Relaxed structures from a DFT study of Al on Zr's site next to N on O's site in HfZrO4 (Pc)

They can include metastable forms and reference structures, such as a clean host or a free molecule. Learned potentials proposed many of the starting structures, and made any amorphous part.

A periodic cell (AlHf24NO95Zr23, charge -1, net moment 1 μB), relaxed in DD-r2SCAN (20.5% exact exchange):
144
Lattice="-5.2573 -10.0683 5.0593 -5.2122 5.0342 -10.1186 5.2723 -5.0342 -10.1186" pbc="T T T"
Zr -0.109 -1.191 -17.689
O -1.358 -4.844 -16.397
O -1.36 0.194 -16.433
O -0.669 -2.186 -15.882
Hf -2.394 -1.179 -15.184
Hf -2.345 -6.213 -15.099
Hf 0.226 -3.905 -15.128
O -3.763 -5.206 -13.904
O -3.782 -0.189 -13.929
O -1.17 0.178 -13.912
O -1.058 -4.938 -13.841
O -4.524 -7.903 -13.352
O -4.514 -2.877 -13.353
O 0.736 -2.832 -13.368
O -1.891 -2.184 -13.383
O -1.897 -7.169 -13.253
Zr 2.498 -3.88 -12.651
Zr -2.738 -8.878 -12.624
Zr -5.36 -6.21 -12.633
Zr -2.708 -3.875 -12.635
Zr -0.121 -1.183 -12.642
Zr -2.74 1.174 -12.65
Al -0.329 -6.259 -12.423
O 1.152 -5.286 -11.497
O -4.005 -10.245 -11.365
O -1.381 -9.891 -11.36
O -3.997 -5.225 -11.362
O -1.382 -4.916 -11.38
O 3.857 -4.861 -11.373
O -3.984 -0.189 -11.388
O -1.372 0.185 -11.369
O -3.317 -7.899 -10.796
O -5.922 -7.208 -10.82
O -0.692 -7.215 -10.804
O -3.295 -2.868 -10.822
O 1.925 -2.891 -10.81
O -5.922 -2.177 -10.827
O -0.701 -2.212 -10.848
O -3.315 2.196 -10.847
Hf 0.192 -3.922 -10.176
Hf -2.429 -11.252 -10.109
Hf -5.049 -8.9 -10.108
Hf 0.189 -8.885 -10.102
Hf -2.436 -6.218 -10.101
Hf 2.797 -6.214 -10.136
Hf -5.041 -3.859 -10.113
Hf -2.416 -1.177 -10.115
Hf -5.044 1.168 -10.128
O 1.422 -5.233 -8.9
O 4.053 -4.853 -8.857
O -1.191 -4.844 -8.859
O -3.802 -0.179 -8.88
O -1.171 0.177 -8.858
O -3.801 -10.247 -8.849
O -1.184 -9.878 -8.842
O -3.804 -5.219 -8.841
O -6.405 -4.847 -8.844
O -6.427 0.199 -8.847
O -1.897 -12.242 -8.317
O -4.537 -7.909 -8.287
O 0.694 -7.919 -8.27
O -7.144 -7.203 -8.306
O -1.92 -7.195 -8.286
O 3.318 -7.186 -8.29
O -4.521 -2.861 -8.314
O 0.709 -2.884 -8.324
O -7.149 -2.163 -8.333
O -1.912 -2.154 -8.298
O -4.53 2.172 -8.339
Zr -0.132 -11.242 -7.575
Zr -2.759 -8.895 -7.572
Zr 2.482 -8.893 -7.569
Zr -5.374 -6.207 -7.565
Zr -0.149 -6.216 -7.584
Zr -2.758 -3.851 -7.58
Zr 2.474 -3.863 -7.604
Zr -7.982 -3.835 -7.558
Zr -5.385 -1.171 -7.594
Zr -0.124 -1.195 -7.586
Zr -2.766 1.183 -7.584
O -4.013 -0.191 -6.355
O -4.007 -10.268 -6.303
O 1.235 -10.258 -6.297
O -1.392 -9.89 -6.302
O -9.256 -5.209 -6.305
O -4.002 -5.21 -6.298
O 1.237 -5.223 -6.337
O -6.635 -4.863 -6.303
O -1.386 -4.846 -6.315
O -1.376 0.203 -6.317
O -0.71 -12.26 -5.763
O -3.323 -7.884 -5.756
O 1.913 -7.886 -5.76
O -5.945 -7.219 -5.757
O -0.708 -7.21 -5.754
O 1.928 -2.855 -5.776
O -3.32 -2.839 -5.76
O -5.974 -2.207 -5.832
O -0.681 -2.187 -5.781
O -3.336 2.21 -5.823
O -8.552 -2.852 -5.718
Hf -2.441 -11.262 -5.052
Hf 0.189 -3.869 -5.064
Hf -2.419 -1.146 -5.065
Hf 0.185 -13.933 -5.042
Hf -5.055 -8.898 -5.049
Hf 0.19 -8.897 -5.048
Hf -7.679 -6.201 -5.046
Hf -2.443 -6.187 -5.042
Hf -5.047 -3.807 -5.032
O -3.64 -0.01 -3.932
O -3.81 -10.254 -3.791
O -1.19 -9.891 -3.792
O -9.054 -5.215 -3.788
O -3.819 -5.176 -3.774
O -6.423 -4.813 -3.775
O -1.191 -4.846 -3.801
O -1.107 0.161 -3.79
O -7.159 -7.19 -3.253
O 0.7 -2.871 -3.262
O -1.927 -12.232 -3.239
O -4.541 -7.897 -3.248
O -1.93 -7.192 -3.243
N -4.591 -2.655 -3.182
O -1.942 -2.149 -3.249
Zr -2.77 -8.889 -2.521
Zr -5.393 -6.205 -2.514
Zr -0.151 -6.213 -2.532
Zr -2.795 -3.808 -2.494
Zr -0.131 -1.18 -2.515
O -1.393 -4.851 -1.251
O -4.015 -10.254 -1.249
O -1.4 -9.877 -1.248
O -4.036 -5.215 -1.245
O -3.331 -7.876 -0.717
O -5.953 -7.215 -0.703
O -0.726 -2.189 -0.719
O -3.304 -2.908 -0.609
Hf -2.445 -11.24 0.011
Hf -5.056 -8.894 0.013
Hf -2.455 -6.191 0
O -3.787 -10.24 1.277
O -3.833 -5.228 1.276
O -4.544 -7.898 1.83

A periodic cell (AlHf24NO95Zr23, charge +3, net moment 1 μB), relaxed in r2SCAN:
144
Lattice="-5.2808 -10.1022 5.078 -5.2348 5.0511 -10.1561 5.2962 -5.0511 -10.1561" pbc="T T T"
Zr -0.151 -1.196 -17.789
O -1.35 -4.856 -16.511
O -1.36 0.187 -16.491
O -0.691 -2.187 -15.949
Hf -2.406 -6.167 -15.279
Hf 0.216 -3.857 -15.29
Hf -2.425 -1.161 -15.229
O -3.778 -5.271 -13.963
O -1.198 -4.834 -13.997
O -3.802 -0.19 -13.963
O -1.17 0.189 -13.964
O -4.442 -7.924 -13.423
O -4.55 -2.893 -13.436
O -1.919 -2.144 -13.397
O 0.629 -3.033 -13.279
O -1.732 -7.288 -13.159
Zr -5.386 -6.234 -12.69
Al 0.028 -5.253 -12.731
Zr -2.781 -3.836 -12.699
Zr 2.581 -3.844 -12.66
Zr -0.122 -1.18 -12.671
Zr -2.758 1.174 -12.696
Zr -2.855 -9.071 -12.635
N -0.602 -7.083 -12.477
O -1.295 -4.792 -11.454
O -4.011 -10.319 -11.406
O -1.354 -9.92 -11.397
O -3.99 -5.232 -11.415
O 1.243 -5.161 -11.415
O 3.892 -4.878 -11.401
O -3.997 -0.185 -11.404
O -1.364 0.205 -11.42
O -0.764 -7.349 -11.156
O -3.337 -7.911 -10.858
O -5.952 -7.241 -10.861
O -3.32 -2.856 -10.858
O -5.947 -2.209 -10.856
O -3.337 2.199 -10.854
O 1.977 -2.834 -10.827
O -0.667 -2.134 -10.816
Hf -2.474 -6.171 -10.173
Hf 2.796 -6.211 -10.177
Hf -2.423 -1.159 -10.156
Hf -2.409 -11.292 -10.136
Hf 0.251 -9.026 -10.128
Hf -5.076 -8.928 -10.14
Hf -5.068 -3.885 -10.146
Hf 0.225 -3.807 -10.097
Hf -5.047 1.172 -10.13
O -3.817 -10.328 -8.883
O -1.165 -9.939 -8.879
O -3.807 -5.251 -8.895
O 1.447 -5.231 -8.886
O -6.458 -4.869 -8.896
O -1.19 -4.868 -8.904
O 4.072 -4.847 -8.894
O -3.809 -0.196 -8.876
O -6.443 0.177 -8.881
O -1.182 0.23 -8.881
O -1.862 -7.266 -8.487
O 0.726 -7.917 -8.398
O 3.341 -7.221 -8.382
O -1.93 -12.259 -8.33
O -4.541 -7.955 -8.337
O -7.195 -7.224 -8.337
O -4.573 -2.916 -8.302
O 0.721 -2.865 -8.291
O -7.187 -2.167 -8.299
O -1.927 -2.158 -8.331
O -4.558 2.151 -8.308
Zr -0.127 -11.296 -7.588
Zr -2.753 -8.92 -7.627
Zr 2.504 -8.903 -7.628
Zr -5.417 -6.274 -7.645
Zr -0.138 -6.227 -7.618
Zr -8.06 -3.877 -7.628
Zr 2.505 -3.86 -7.602
Zr -2.76 -3.849 -7.605
Zr -5.38 -1.185 -7.61
Zr -0.149 -1.157 -7.603
Zr -2.754 1.192 -7.612
O -4.029 -5.28 -6.351
O -6.661 -4.874 -6.365
O -4.005 -10.277 -6.337
O 1.275 -10.295 -6.339
O -1.37 -9.905 -6.336
O -9.301 -5.236 -6.338
O 1.234 -5.238 -6.337
O -1.411 -4.866 -6.329
O -4.021 -0.178 -6.339
O -1.397 0.197 -6.326
O -0.694 -12.293 -5.789
O -3.325 -7.886 -5.818
O 1.915 -7.902 -5.81
O -5.979 -7.226 -5.784
O -0.741 -7.238 -5.802
O -8.569 -2.858 -5.753
O -3.406 -2.854 -5.768
O 1.926 -2.863 -5.767
O -0.742 -2.19 -5.778
O -5.968 -2.175 -5.706
O -3.339 2.187 -5.74
Hf -5.146 -3.958 -5.234
Hf 0.198 -13.972 -5.072
Hf -2.437 -11.246 -5.061
Hf -5.06 -8.915 -5.09
Hf 0.183 -8.922 -5.094
Hf -7.72 -6.243 -5.085
Hf -2.45 -6.208 -5.051
Hf 0.185 -3.865 -5.084
Hf -2.478 -1.172 -5.076
O -3.828 -10.256 -3.804
O -1.185 -9.892 -3.806
O -9.146 -5.296 -3.814
O -3.879 -4.908 -3.78
O -1.171 -4.871 -3.794
O -6.479 -4.782 -3.814
O -3.87 -0.178 -3.796
O -1.213 0.172 -3.802
O -1.904 -12.262 -3.25
O -4.529 -7.84 -3.313
O -2.057 -2.174 -3.258
O -7.21 -7.169 -3.241
O -1.961 -7.167 -3.235
O 0.662 -2.891 -3.249
Zr -2.771 -8.909 -2.526
Zr -5.423 -6.213 -2.537
Zr -0.116 -6.243 -2.533
Zr -0.162 -1.192 -2.533
Zr -2.627 -3.898 -2.422
O -4.043 -10.286 -1.262
O -1.394 -9.917 -1.265
O -3.993 -5.275 -1.249
O -1.361 -4.903 -1.222
O -3.434 -2.843 -0.773
O -0.786 -2.247 -0.752
O -3.345 -7.943 -0.682
O -5.973 -7.245 -0.725
Hf -2.466 -11.273 -0.006
Hf -5.102 -8.945 0.002
Hf -2.437 -6.284 0.03
O -3.862 -10.305 1.265
O -3.843 -5.241 1.262
O -4.595 -7.943 1.827

A periodic cell (AlHf24NO95Zr23, charge +1, net moment 1 μB), relaxed in r2SCAN:
144
Lattice="-5.2808 -10.1022 5.078 -5.2348 5.0511 -10.1561 5.2962 -5.0511 -10.1561" pbc="T T T"
Zr -0.133 -1.215 -17.76
O -1.371 -4.84 -16.453
O -1.362 0.186 -16.485
O -0.684 -2.208 -15.946
Hf -2.394 -6.189 -15.266
Hf 0.219 -3.915 -15.164
Hf -2.406 -1.18 -15.234
O -3.75 -5.262 -13.955
O -3.786 -0.195 -13.966
O -1.164 0.188 -13.963
O -1.109 -4.964 -13.842
O -1.639 -7.434 -13.531
O -4.418 -7.896 -13.436
O -4.537 -2.907 -13.422
O 0.728 -2.851 -13.398
O -1.898 -2.184 -13.43
Zr -2.802 -9.038 -12.657
Zr -5.37 -6.229 -12.68
Zr -2.739 -3.868 -12.687
Zr 2.512 -3.871 -12.694
Zr -0.117 -1.17 -12.684
Zr -2.755 1.176 -12.697
Al -0.257 -5.957 -12.317
O 1.17 -5.222 -11.476
O -4.014 -10.3 -11.413
O -1.375 -9.91 -11.394
O -4.006 -5.242 -11.397
O 3.86 -4.879 -11.402
O -1.393 -4.845 -11.361
O -4.007 -0.188 -11.411
O -1.383 0.198 -11.409
O -3.32 -7.916 -10.889
O -5.947 -7.246 -10.871
O -0.701 -7.178 -10.894
O -3.324 -2.848 -10.877
O -5.959 -2.204 -10.862
O -0.691 -2.174 -10.854
O -3.345 2.198 -10.881
O 1.944 -2.865 -10.836
Hf 0.175 -8.884 -10.156
Hf 2.804 -6.215 -10.171
Hf -2.43 -11.301 -10.132
Hf -5.067 -8.928 -10.146
Hf -2.45 -6.238 -10.116
Hf -5.057 -3.876 -10.144
Hf 0.203 -3.84 -10.123
Hf -2.427 -1.169 -10.149
Hf -5.05 1.173 -10.143
O -3.81 -10.284 -8.886
O -1.179 -9.905 -8.879
O -3.81 -5.228 -8.859
O 1.453 -5.225 -8.906
O -6.437 -4.865 -8.88
O 4.092 -4.855 -8.881
O -3.808 -0.181 -8.892
O -6.455 0.201 -8.874
O -1.169 0.196 -8.879
O -1.182 -4.849 -8.849
O -4.542 -7.928 -8.353
O 0.711 -7.911 -8.35
O 3.332 -7.216 -8.368
O -7.196 -2.168 -8.363
O -4.556 2.17 -8.356
O -1.906 -12.274 -8.346
O -7.186 -7.227 -8.342
O -1.915 -7.229 -8.339
O -4.548 -2.873 -8.343
O 0.729 -2.865 -8.32
O -1.925 -2.163 -8.326
Zr -0.13 -11.278 -7.616
Zr -2.763 -8.924 -7.601
Zr 2.49 -8.909 -7.618
Zr -5.402 -6.248 -7.616
Zr -0.146 -6.223 -7.596
Zr -8.04 -3.854 -7.611
Zr -2.776 -3.851 -7.581
Zr 2.505 -3.867 -7.61
Zr -5.398 -1.172 -7.633
Zr -0.141 -1.174 -7.598
Zr -2.778 1.186 -7.593
O -4.019 -10.286 -6.327
O 1.253 -10.291 -6.329
O -1.384 -9.914 -6.325
O -4.045 -5.256 -6.311
O -9.316 -5.231 -6.329
O 1.235 -5.232 -6.342
O -6.678 -4.876 -6.331
O -1.417 -4.86 -6.297
O -4.051 -0.187 -6.347
O -1.396 0.2 -6.323
O -6.032 -2.213 -5.903
O -0.708 -12.299 -5.795
O -3.338 -7.892 -5.789
O 1.906 -7.898 -5.801
O -5.986 -7.254 -5.796
O -0.731 -7.232 -5.766
O 1.931 -2.858 -5.78
O -8.607 -2.842 -5.793
O -0.722 -2.202 -5.789
O -3.358 2.203 -5.796
O -3.417 -2.84 -5.749
Hf 0.191 -13.969 -5.072
Hf -2.436 -11.281 -5.065
Hf -5.072 -8.925 -5.075
Hf 0.185 -8.92 -5.083
Hf -7.714 -6.256 -5.068
Hf -5.171 -3.888 -5.147
Hf 0.188 -3.873 -5.077
Hf -2.47 -1.16 -5.078
Hf -2.468 -6.201 -5.039
O -3.714 -0.062 -3.881
O -3.815 -10.273 -3.799
O -1.176 -9.91 -3.801
O -9.115 -5.272 -3.805
O -3.838 -4.987 -3.774
O -6.463 -4.912 -3.807
O -1.159 -4.876 -3.779
O -1.146 0.155 -3.793
N -5.517 -2.422 -3.356
O -1.893 -12.28 -3.259
O -4.538 -7.871 -3.301
O 0.672 -2.883 -3.262
O -2.056 -2.179 -3.259
O -7.204 -7.227 -3.249
O -1.958 -7.184 -3.233
Zr -2.772 -8.917 -2.527
Zr -0.116 -6.265 -2.528
Zr -5.41 -6.235 -2.509
Zr -0.154 -1.188 -2.523
Zr -2.651 -3.904 -2.434
O -4.041 -10.285 -1.252
O -1.404 -9.917 -1.255
O -4.036 -5.219 -1.245
O -1.379 -4.897 -1.224
O -3.403 -2.835 -0.766
O -3.366 -7.909 -0.722
O -5.985 -7.244 -0.713
O -0.775 -2.239 -0.748
Hf -2.458 -11.275 0.007
Hf -5.096 -8.94 0.013
Hf -2.477 -6.251 0.022
O -3.825 -10.286 1.275
O -3.851 -5.219 1.269
O -4.576 -7.922 1.808

A periodic cell (AlHf24NO95Zr23, charge -1, net moment 1 μB), relaxed in r2SCAN:
144
Lattice="-5.2808 -10.1022 5.078 -5.2348 5.0511 -10.1561 5.2962 -5.0511 -10.1561" pbc="T T T"
Zr -0.107 -1.196 -17.756
O -1.368 -4.858 -16.453
O -1.369 0.196 -16.49
O -0.671 -2.197 -15.939
Hf -2.354 -6.234 -15.159
Hf 0.227 -3.92 -15.186
Hf -2.402 -1.183 -15.244
O -3.771 -5.225 -13.955
O -3.794 -0.192 -13.981
O -1.17 0.18 -13.963
O -1.049 -4.962 -13.89
O -4.544 -7.93 -13.403
O -4.537 -2.888 -13.403
O 0.736 -2.844 -13.418
O -1.901 -2.191 -13.436
O -1.901 -7.196 -13.308
Zr -2.748 -8.91 -12.673
Zr -5.381 -6.231 -12.681
Zr -2.718 -3.886 -12.683
Zr 2.514 -3.891 -12.699
Zr -0.119 -1.187 -12.691
Zr -2.75 1.177 -12.699
Al -0.327 -6.28 -12.476
O 1.153 -5.304 -11.541
O -4.027 -10.279 -11.404
O -1.391 -9.925 -11.398
O -4.017 -5.243 -11.4
O -1.39 -4.933 -11.42
O 3.871 -4.877 -11.411
O -4.004 -0.19 -11.427
O -1.381 0.186 -11.408
O -5.948 -7.235 -10.858
O -3.309 -2.874 -10.861
O -5.949 -2.187 -10.866
O -0.704 -2.223 -10.887
O -3.33 2.206 -10.887
O -3.332 -7.922 -10.836
O -0.696 -7.243 -10.848
O 1.933 -2.898 -10.848
Hf 2.811 -6.236 -10.175
Hf -5.063 -3.872 -10.152
Hf 0.195 -3.936 -10.217
Hf -2.424 -1.181 -10.154
Hf -5.065 1.171 -10.168
Hf -2.439 -11.291 -10.148
Hf -5.07 -8.929 -10.147
Hf 0.19 -8.914 -10.142
Hf -2.447 -6.239 -10.14
O -3.813 -10.284 -8.881
O -1.184 -9.908 -8.873
O 1.433 -5.251 -8.935
O -3.816 -5.239 -8.873
O -6.428 -4.861 -8.876
O -1.191 -4.858 -8.893
O 4.077 -4.867 -8.888
O -3.813 -0.182 -8.912
O -6.451 0.203 -8.878
O -1.171 0.179 -8.89
O 0.709 -2.895 -8.355
O -7.185 -2.167 -8.364
O -4.554 2.177 -8.371
O -1.909 -12.28 -8.348
O -4.56 -7.937 -8.319
O 0.695 -7.947 -8.303
O -7.179 -7.226 -8.338
O -1.931 -7.217 -8.319
O 3.329 -7.207 -8.321
O -4.544 -2.871 -8.346
O -1.924 -2.16 -8.33
Zr -0.13 -11.279 -7.605
Zr -2.77 -8.924 -7.602
Zr 2.494 -8.923 -7.599
Zr -5.397 -6.227 -7.593
Zr -0.148 -6.236 -7.616
Zr -2.769 -3.865 -7.611
Zr 2.486 -3.876 -7.635
Zr -8.015 -3.848 -7.588
Zr -5.407 -1.175 -7.625
Zr -0.122 -1.2 -7.615
Zr -2.777 1.187 -7.614
O 1.24 -5.241 -6.358
O -4.036 -0.192 -6.374
O -4.028 -10.303 -6.323
O 1.236 -10.292 -6.316
O -1.402 -9.923 -6.321
O -9.302 -5.227 -6.324
O -4.023 -5.227 -6.316
O -6.67 -4.88 -6.322
O -1.395 -4.862 -6.336
O -1.386 0.204 -6.336
O -6 -2.217 -5.853
O -0.714 -12.305 -5.783
O -3.339 -7.907 -5.776
O 1.92 -7.908 -5.78
O -5.972 -7.247 -5.775
O -0.712 -7.237 -5.775
O 1.937 -2.861 -5.796
O -3.335 -2.845 -5.78
O -0.684 -2.197 -5.799
O -3.351 2.221 -5.843
O -8.59 -2.858 -5.737
Hf 0.188 -13.979 -5.062
Hf -2.45 -11.3 -5.072
Hf -5.076 -8.928 -5.07
Hf 0.192 -8.925 -5.068
Hf -7.712 -6.224 -5.067
Hf -2.453 -6.208 -5.064
Hf 0.191 -3.883 -5.086
Hf -2.429 -1.151 -5.086
Hf -5.067 -3.816 -5.048
O -3.651 -0.01 -3.946
O -3.82 -10.291 -3.804
O -1.189 -9.922 -3.805
O -9.088 -5.235 -3.802
O -3.832 -5.198 -3.787
O -1.192 -4.86 -3.816
O -6.445 -4.828 -3.788
O -1.106 0.164 -3.802
O -1.937 -12.271 -3.251
O -4.565 -7.927 -3.26
O -7.194 -7.213 -3.265
O -1.942 -7.215 -3.257
O 0.698 -2.883 -3.276
O -1.956 -2.153 -3.261
N -4.61 -2.665 -3.199
Zr -2.78 -8.919 -2.532
Zr -5.415 -6.227 -2.525
Zr -0.152 -6.233 -2.544
Zr -2.811 -3.82 -2.508
Zr -0.129 -1.184 -2.526
O -1.404 -4.866 -1.252
O -4.036 -10.289 -1.249
O -1.41 -9.91 -1.248
O -4.059 -5.232 -1.245
O -3.347 -7.899 -0.718
O -5.98 -7.243 -0.703
O -0.73 -2.199 -0.719
O -3.322 -2.912 -0.611
Hf -2.455 -11.279 0.009
Hf -5.077 -8.923 0.011
Hf -2.465 -6.212 -0.003
O -3.798 -10.277 1.284
O -3.845 -5.247 1.282
O -4.568 -7.926 1.836
